Relaxed surfaces of MgIn (P4/mmm)

Miller indices refer to the conventional cell with roughly a = 3.2 Å, c = 4.4 Å. A slab's termination, or an adsorbate's site, needn't be the most stable one. Unless it was free, the lattice is the bulk crystal's, which may come from another functional.

A (110) slab with In4 beyond the crystal's formula (8 In and 4 Mg atoms), relaxed in r2SCAN:
12
Lattice="4.3798 0 0 0 4.5513 0 0 0 25.7183" pbc="T T F"
In 2.19 0 6.983
In 0 2.276 7.033
Mg 0 0 9.38
In 2.19 2.276 9.465
In 2.19 0 11.705
Mg 0 2.276 11.721
Mg 0 0 13.997
In 2.19 2.276 14.013
In 2.19 0 16.253
Mg 0 2.276 16.339
In 0 0 18.685
In 2.19 2.276 18.736

A (110) slab with In4 beyond the crystal's formula (14 In and 10 Mg atoms), relaxed in r2SCAN:
24
Lattice="4.3798 0 0 0 9.1026 0 0 0 25.7183" pbc="T T F"
In 2.19 4.495 7.025
In 0 6.81 6.99
In 2.19 0.048 7.062
Mg 0 2.275 7.188
Mg 0 4.571 9.398
In 2.19 6.822 9.412
Mg 0 9.074 9.403
In 2.19 2.279 9.477
Mg 0 2.277 11.704
In 2.19 4.556 11.716
Mg 0 6.826 11.723
In 2.19 9.093 11.703
Mg 0 0.001 13.995
In 2.19 2.271 14.002
Mg 0 4.55 14.014
In 2.19 6.836 14.015
In 2.19 4.548 16.241
In 2.19 0.005 16.306
Mg 0 2.256 16.32
Mg 0 6.856 16.315
Mg 0 4.552 18.53
In 0 0.017 18.728
In 2.19 2.332 18.694
In 2.19 6.779 18.656

A (110) slab (6 In and 6 Mg atoms), relaxed in r2SCAN:
12
Lattice="4.3798 0 0 0 4.5513 0 0 0 25.7183" pbc="T T F"
In 2.19 0 7.082
Mg 0 2.276 7.16
Mg 0 0 9.419
In 2.19 2.276 9.411
In 2.19 0 11.72
Mg 0 2.276 11.706
Mg 0 0 14.012
In 2.19 2.276 13.999
In 2.19 0 16.307
Mg 0 2.276 16.299
Mg 0 0 18.558
In 2.19 2.276 18.636

A (110) slab with Mg4 beyond the crystal's formula (10 In and 14 Mg atoms), relaxed in r2SCAN:
24
Lattice="4.5513 0 0 0 8.7596 0 0 0 25.7183" pbc="T T F"
In 0 2.19 7.111
Mg 0 6.57 7.148
Mg 2.276 0.177 7.177
Mg 2.276 4.203 7.177
In 2.276 6.57 9.243
Mg 0 0.04 9.449
Mg 0 4.34 9.449
In 2.276 2.19 9.522
In 0 6.57 11.611
Mg 2.276 4.385 11.705
Mg 2.276 8.755 11.705
In 0 2.19 11.812
In 2.276 6.57 13.906
Mg 0 0.005 14.013
Mg 0 4.375 14.013
In 2.276 2.19 14.107
In 0 6.57 16.196
Mg 2.276 4.42 16.27
Mg 2.276 8.719 16.27
In 0 2.19 16.476
Mg 0 4.557 18.541
Mg 0 8.583 18.541
Mg 2.276 2.19 18.57
In 2.276 6.57 18.607
